Relaxed structures from a DFT study of EtCOOH adsorbed on Mo(110), with half a layer of O in threefold hollows (2×1)

They can include metastable forms and reference structures, such as a clean host or a free molecule. Learned potentials proposed many of the starting structures, and made any amorphous part.

A slab (C3H6Mo64O10), relaxed in r2SCAN+rVV10 with the first 32 atoms held:
83
Lattice="10.8912 0 0 -3.6304 10.2683 0 0 0 29" pbc="T T F"
Mo 0.908 1.284 5
Mo 3.63 1.284 5
Mo 6.353 1.284 5
Mo 9.076 1.284 5
Mo 0 3.851 5
Mo 2.723 3.851 5
Mo 5.446 3.851 5
Mo 8.168 3.851 5
Mo -0.908 6.418 5
Mo 1.815 6.418 5
Mo 4.538 6.418 5
Mo 7.261 6.418 5
Mo -1.815 8.985 5
Mo 0.908 8.985 5
Mo 3.63 8.985 5
Mo 6.353 8.985 5
Mo 0 0 7.223
Mo 2.723 0 7.223
Mo 5.446 0 7.223
Mo 8.168 0 7.223
Mo -0.908 2.567 7.223
Mo 1.815 2.567 7.223
Mo 4.538 2.567 7.223
Mo 7.261 2.567 7.223
Mo -1.815 5.134 7.223
Mo 0.908 5.134 7.223
Mo 3.63 5.134 7.223
Mo 6.353 5.134 7.223
Mo -2.723 7.701 7.223
Mo 0 7.701 7.223
Mo 2.723 7.701 7.223
Mo 5.446 7.701 7.223
Mo 3.615 1.301 9.43
Mo 9.052 1.292 9.428
Mo 2.702 3.869 9.441
Mo 8.15 3.866 9.428
Mo 1.806 6.42 9.446
Mo 7.243 6.432 9.429
Mo 0.884 9.004 9.417
Mo 6.338 9.007 9.428
Mo 0.903 1.29 9.48
Mo 6.348 1.291 9.485
Mo -0.013 3.849 9.475
Mo 5.431 3.871 9.493
Mo -0.904 6.42 9.483
Mo 4.541 6.427 9.495
Mo -1.823 8.994 9.482
Mo 3.623 8.993 9.476
Mo 5.339 0.075 11.634
Mo 10.78 0.08 11.633
Mo 4.428 2.667 11.636
Mo 9.872 2.654 11.619
Mo 8.967 5.227 11.627
Mo 2.614 7.833 11.583
Mo 8.064 7.782 11.63
Mo 1.814 2.526 11.684
Mo 7.276 2.537 11.698
Mo 0.923 5.126 11.721
Mo 6.379 5.107 11.702
Mo 3.539 5.153 11.697
Mo 0.005 7.68 11.679
Mo 5.465 7.668 11.69
Mo -0.882 10.241 11.697
Mo 4.558 10.239 11.701
O 1.307 0.905 12.811
O 6.746 0.909 12.816
O 0.389 3.445 12.818
O 5.864 3.478 12.83
O -0.517 6.058 12.827
O -1.414 8.62 12.817
O 4.043 8.598 12.818
O 5.014 6.055 12.906
O 2.354 5.414 13.509
H 4.382 6.117 14.265
C 2.553 5.828 14.685
H 0.677 7.827 14.662
O 3.735 6.159 15.074
H 0.589 5.399 15.287
C 1.42 6.017 15.625
C 1.017 7.501 15.647
H 1.852 8.129 15.955
H 0.192 7.642 16.343
H 1.741 5.701 16.619

A slab (C3H6Mo64O10), relaxed in r2SCAN+rVV10 with the first 32 atoms held:
83
Lattice="10.8912 0 0 -3.6304 10.2683 0 0 0 29" pbc="T T F"
Mo 0.908 1.284 5
Mo 3.63 1.284 5
Mo 6.353 1.284 5
Mo 9.076 1.284 5
Mo 0 3.851 5
Mo 2.723 3.851 5
Mo 5.446 3.851 5
Mo 8.168 3.851 5
Mo -0.908 6.418 5
Mo 1.815 6.418 5
Mo 4.538 6.418 5
Mo 7.261 6.418 5
Mo -1.815 8.985 5
Mo 0.908 8.985 5
Mo 3.63 8.985 5
Mo 6.353 8.985 5
Mo 0 0 7.223
Mo 2.723 0 7.223
Mo 5.446 0 7.223
Mo 8.168 0 7.223
Mo -0.908 2.567 7.223
Mo 1.815 2.567 7.223
Mo 4.538 2.567 7.223
Mo 7.261 2.567 7.223
Mo -1.815 5.134 7.223
Mo 0.908 5.134 7.223
Mo 3.63 5.134 7.223
Mo 6.353 5.134 7.223
Mo -2.723 7.701 7.223
Mo 0 7.701 7.223
Mo 2.723 7.701 7.223
Mo 5.446 7.701 7.223
Mo 3.61 1.302 9.441
Mo 9.058 1.299 9.428
Mo 2.713 3.853 9.446
Mo 8.151 3.865 9.429
Mo 1.791 6.437 9.417
Mo 7.245 6.44 9.428
Mo 0.892 9.002 9.43
Mo 6.33 8.994 9.428
Mo 0.894 1.282 9.474
Mo 6.339 1.304 9.493
Mo 0.003 3.853 9.483
Mo 5.448 3.86 9.495
Mo -0.916 6.427 9.482
Mo 4.531 6.426 9.476
Mo -1.819 8.991 9.48
Mo 3.626 8.992 9.485
Mo 5.336 0.1 11.636
Mo 10.78 0.087 11.619
Mo 9.875 2.66 11.627
Mo 8.972 5.215 11.63
Mo 3.522 5.266 11.583
Mo 2.616 7.777 11.633
Mo 8.057 7.782 11.633
Mo 7.287 2.54 11.702
Mo 1.831 2.559 11.721
Mo 4.447 2.586 11.697
Mo 0.912 5.113 11.679
Mo 6.373 5.101 11.69
Mo 0.025 7.674 11.697
Mo 5.466 7.672 11.701
Mo -0.909 10.227 11.684
Mo 4.553 10.238 11.698
O 1.297 0.878 12.818
O 6.772 0.911 12.83
O 0.391 3.491 12.827
O 4.951 6.031 12.818
O -0.507 6.053 12.817
O -1.416 8.606 12.811
O 4.024 8.61 12.816
O 5.922 3.488 12.906
O 3.262 2.85 13.509
H 5.29 3.555 14.263
C 3.461 3.27 14.683
H 1.592 5.276 14.655
O 4.642 3.602 15.072
H 1.494 2.848 15.284
C 2.327 3.464 15.621
C 1.93 4.949 15.641
H 2.768 5.575 15.948
H 1.105 5.094 16.337
H 2.646 3.149 16.616

A slab (C3H6Mo64O10), relaxed in r2SCAN+rVV10 with the first 32 atoms held:
83
Lattice="10.8912 0 0 -3.6304 10.2683 0 0 0 29" pbc="T T F"
Mo 0.908 1.284 5
Mo 3.63 1.284 5
Mo 6.353 1.284 5
Mo 9.076 1.284 5
Mo 0 3.851 5
Mo 2.723 3.851 5
Mo 5.446 3.851 5
Mo 8.168 3.851 5
Mo -0.908 6.418 5
Mo 1.815 6.418 5
Mo 4.538 6.418 5
Mo 7.261 6.418 5
Mo -1.815 8.985 5
Mo 0.908 8.985 5
Mo 3.63 8.985 5
Mo 6.353 8.985 5
Mo 0 0 7.223
Mo 2.723 0 7.223
Mo 5.446 0 7.223
Mo 8.168 0 7.223
Mo -0.908 2.567 7.223
Mo 1.815 2.567 7.223
Mo 4.538 2.567 7.223
Mo 7.261 2.567 7.223
Mo -1.815 5.134 7.223
Mo 0.908 5.134 7.223
Mo 3.63 5.134 7.223
Mo 6.353 5.134 7.223
Mo -2.723 7.701 7.223
Mo 0 7.701 7.223
Mo 2.723 7.701 7.223
Mo 5.446 7.701 7.223
Mo 3.61 1.303 9.443
Mo 9.057 1.299 9.427
Mo 2.714 3.853 9.448
Mo 8.151 3.865 9.428
Mo 1.791 6.436 9.417
Mo 7.246 6.44 9.427
Mo 0.892 9.001 9.43
Mo 6.329 8.993 9.426
Mo 0.895 1.283 9.474
Mo 6.338 1.305 9.494
Mo 0.004 3.852 9.484
Mo 5.448 3.859 9.496
Mo -0.915 6.427 9.482
Mo 4.531 6.426 9.475
Mo -1.819 8.991 9.479
Mo 3.625 8.992 9.484
Mo 5.335 0.099 11.635
Mo 10.777 0.083 11.614
Mo 9.873 2.662 11.627
Mo 8.973 5.214 11.629
Mo 3.522 5.265 11.583
Mo 2.616 7.775 11.635
Mo 8.057 7.782 11.631
Mo 7.286 2.541 11.702
Mo 1.834 2.56 11.725
Mo 4.443 2.583 11.707
Mo 0.915 5.112 11.683
Mo 6.373 5.103 11.686
Mo 0.025 7.673 11.697
Mo 5.465 7.673 11.699
Mo -0.909 10.226 11.683
Mo 4.551 10.239 11.697
O 1.291 0.873 12.811
O 6.77 0.912 12.829
O 0.392 3.49 12.829
O 4.953 6.033 12.815
O -0.507 6.052 12.817
O -1.417 8.606 12.81
O 4.023 8.611 12.816
O 5.92 3.495 12.903
O 3.265 2.823 13.542
H 5.272 3.641 14.244
C 3.446 3.355 14.675
H 1.182 1.813 14.973
O 4.616 3.746 15.039
H 1.629 4.265 15.095
C 2.304 3.562 15.601
C 1.545 2.266 15.894
H 2.187 1.547 16.406
H 0.693 2.483 16.536
H 2.679 4.038 16.506

The free adsorbate (C3H6O2), relaxed in r2SCAN+rVV10:
11
C3H6O2
C -0.887 0.978 0.39
C -0.405 -0.476 0.389
C 0.665 -0.661 -0.646
O 0.48 -0.885 -1.815
O 1.907 -0.499 -0.127
H -1.691 1.106 1.114
H -0.078 1.66 0.656
H -1.265 1.257 -0.593
H -0.021 -0.751 1.371
H -1.228 -1.141 0.129
H 2.523 -0.588 -0.869

A slab (C3H6Mo64O10), relaxed in rev-vdW-DF2 with the first 32 atoms held:
83
Lattice="10.9054 0 0 -3.6351 10.2817 0 0 0 29.0377" pbc="T T F"
Mo 0.909 1.286 5.007
Mo 3.635 1.286 5.007
Mo 6.361 1.286 5.007
Mo 9.088 1.286 5.007
Mo 0 3.856 5.007
Mo 2.727 3.856 5.007
Mo 5.453 3.856 5.007
Mo 8.179 3.856 5.007
Mo -0.909 6.426 5.007
Mo 1.817 6.426 5.007
Mo 4.544 6.426 5.007
Mo 7.27 6.426 5.007
Mo -1.817 8.997 5.007
Mo 0.909 8.997 5.007
Mo 3.635 8.997 5.007
Mo 6.361 8.997 5.007
Mo 0 0 7.232
Mo 2.727 0 7.232
Mo 5.453 0 7.232
Mo 8.179 0 7.232
Mo -0.909 2.57 7.232
Mo 1.817 2.57 7.232
Mo 4.544 2.57 7.232
Mo 7.27 2.57 7.232
Mo -1.817 5.141 7.232
Mo 0.909 5.141 7.232
Mo 3.635 5.141 7.232
Mo 6.361 5.141 7.232
Mo -2.727 7.711 7.232
Mo 0 7.711 7.232
Mo 2.727 7.711 7.232
Mo 5.453 7.711 7.232
Mo 9.068 1.3 9.438
Mo 8.16 3.871 9.44
Mo 1.793 6.446 9.428
Mo 7.253 6.449 9.438
Mo 0.891 9.015 9.441
Mo 6.337 9.007 9.438
Mo 0.895 1.285 9.488
Mo 3.612 1.305 9.452
Mo 6.345 1.307 9.506
Mo 0.003 3.857 9.495
Mo 2.715 3.858 9.457
Mo 5.455 3.866 9.504
Mo -0.917 6.435 9.494
Mo 4.536 6.436 9.486
Mo -1.823 9.003 9.492
Mo 3.628 9.004 9.497
Mo 10.788 0.09 11.633
Mo 9.883 2.667 11.642
Mo 8.98 5.229 11.644
Mo 3.526 5.276 11.598
Mo 2.614 7.797 11.649
Mo 8.064 7.797 11.648
Mo 5.341 0.102 11.654
Mo 7.289 2.548 11.713
Mo 1.824 2.567 11.737
Mo 4.451 2.602 11.706
Mo 0.907 5.124 11.691
Mo 6.372 5.113 11.699
Mo 0.016 7.69 11.706
Mo 5.464 7.687 11.71
Mo -0.919 10.246 11.695
Mo 4.551 10.257 11.708
O 1.294 0.881 12.842
O 4.96 6.043 12.842
O -0.502 6.062 12.841
O -1.414 8.621 12.836
O 4.034 8.624 12.841
O 6.784 0.914 12.855
O 0.387 3.498 12.852
O 5.937 3.495 12.928
O 3.265 2.837 13.519
H 5.309 3.508 14.305
C 3.466 3.198 14.722
H 1.545 5.185 14.796
O 4.657 3.515 15.124
H 1.499 2.716 15.314
C 2.33 3.337 15.675
C 1.899 4.815 15.77
H 2.729 5.448 16.109
H 1.069 4.907 16.482
H 2.66 2.976 16.66

A slab (C3H6Mo64O10), relaxed in vdW-DF2 with the first 32 atoms held:
83
Lattice="11.1831 0 0 -3.7277 10.5435 0 0 0 29.7772" pbc="T T F"
Mo 0.932 1.318 5.134
Mo 3.727 1.318 5.134
Mo 6.523 1.318 5.134
Mo 9.319 1.318 5.134
Mo 0 3.954 5.134
Mo 2.796 3.954 5.134
Mo 5.592 3.954 5.134
Mo 8.387 3.954 5.134
Mo -0.932 6.59 5.134
Mo 1.864 6.59 5.134
Mo 4.66 6.59 5.134
Mo 7.456 6.59 5.134
Mo -1.864 9.226 5.134
Mo 0.932 9.226 5.134
Mo 3.727 9.226 5.134
Mo 6.523 9.226 5.134
Mo 0 0 7.417
Mo 2.796 0 7.417
Mo 5.592 0 7.417
Mo 8.387 0 7.417
Mo -0.932 2.636 7.417
Mo 1.864 2.636 7.417
Mo 4.66 2.636 7.417
Mo 7.456 2.636 7.417
Mo -1.864 5.272 7.417
Mo 0.932 5.272 7.417
Mo 3.727 5.272 7.417
Mo 6.523 5.272 7.417
Mo -2.796 7.907 7.417
Mo 0 7.907 7.417
Mo 2.796 7.907 7.417
Mo 5.592 7.907 7.417
Mo 0.925 1.32 9.735
Mo 3.707 1.34 9.693
Mo 9.298 1.335 9.68
Mo 0.007 3.955 9.738
Mo 2.788 3.959 9.698
Mo 8.369 3.97 9.679
Mo -0.937 6.599 9.738
Mo 1.837 6.611 9.668
Mo 4.655 6.601 9.729
Mo 7.438 6.615 9.678
Mo -1.864 9.233 9.736
Mo 0.915 9.244 9.684
Mo 3.723 9.234 9.741
Mo 6.498 9.238 9.679
Mo 6.506 1.342 9.751
Mo 5.596 3.963 9.751
Mo 5.457 0.109 11.95
Mo 11.041 0.079 11.933
Mo 10.113 2.73 11.941
Mo 3.599 5.412 11.896
Mo 9.195 5.359 11.94
Mo 2.669 7.983 11.949
Mo 8.253 7.99 11.945
Mo 1.883 2.608 12.023
Mo 7.496 2.601 12.015
Mo 4.543 2.66 12.017
Mo 0.953 5.238 11.992
Mo 6.556 5.231 12.001
Mo 0.036 7.869 12.012
Mo 5.623 7.869 12.015
Mo -0.924 10.489 11.997
Mo 4.682 10.501 12.013
O 1.318 0.89 13.129
O 0.403 3.567 13.141
O -0.515 6.199 13.138
O 5.085 6.182 13.14
O -1.454 8.824 13.134
O 4.127 8.827 13.14
O 6.953 0.925 13.154
O 6.095 3.582 13.218
O 3.411 2.839 13.989
H 5.472 3.593 14.753
C 3.651 3.185 15.181
H 1.382 4.838 15.294
O 4.854 3.568 15.56
H 1.823 2.471 15.968
C 2.562 3.234 16.216
C 1.888 4.637 16.238
H 2.623 5.421 16.427
H 1.142 4.661 17.033
H 3.001 3.015 17.19
